Crystal record: CaRh2C2 (Fddd)

This crystal was built from CaRu2C2 (Fddd; itself a constructed crystal) by replacing Ru by Rh.

Method
We optimised the atoms and lattice with plane-wave r2SCAN, keeping the symmetry. For comparison we relaxed it with the hybrid HSE06 and PBEsol.

Computing times, on virtual CPUs of a shared AMD EPYC server
Method | k-points | One run
r2SCAN | 7×7×7 | 67 s on 1 CPU
PBEsol | 7×7×7 | 52 s on 1 CPU
r2SCAN+SOC | 7×7×7 | 96 s on 2 CPUs
HSE06 | 7×7×7 | 93 s on 8 CPUs
One run is the wall time to compute the 10-atom cell from scratch, at fixed geometry with those k-points, plus any analysis of its bands, orbitals and charges, which differs between methods.

The formation energy's elemental references include diamond-cubic C. The resistivity is only the part that phonons cause in a perfect, ordered crystal, by the Boltzmann equation with harmonic phonons and no thermal expansion. In tests, half of 74 compounds measured 1.1 to 2 times r2SCAN's value, or 1.2 to 2.1 times PBEsol's, in part from their defects. A quarter measured more, carbides often several times as much, and a few about a third less than was computed. With a mean free path under about 3 nm a real metal's resistivity begins to saturate. That is left out, and may be why PBEsol puts titanium's and vanadium's about 25% high. The mean over directions is the inverse of the mean conductivity, and is near a polycrystal's value. HSE06 tends to make a metal's bands too wide and its moments too large, so a GGA is often nearer to measurement.

Structure
Orthorhombic, Fddd (No. 70, origin choice 1), with a = 6.381 Å, b = 9.088 Å, c = 9.381 Å
C 16f (0, 0.187, 0)
Ca 8b (0, 0, 1/2)
Rh 16g (0, 0, 0.143)

Properties
Property | Method and value
Formation energy (eV/atom) | r2SCAN gives −0.033, HSE06 gives 0.034, PBEsol gives 0.025
Volume per atom (Å³) | r2SCAN gives 13.60, HSE06 gives 13.43, PBEsol gives 13.36
Resistivity from phonons at 300 K (mean over directions), in μΩ cm | PBEsol gives 92.8
Bulk modulus (GPa) | PBEsol gives 187

It has no band gap in r2SCAN, and the states at the Fermi level are mainly Rh d and C p. It has none in HSE06 either. The machine-learned potential MACE-MPA-0 disagrees on the bulk modulus, giving 139 GPa.

Stability
At 0 K, PBEsol finds no imaginary vibration in a supercell of 80 atoms.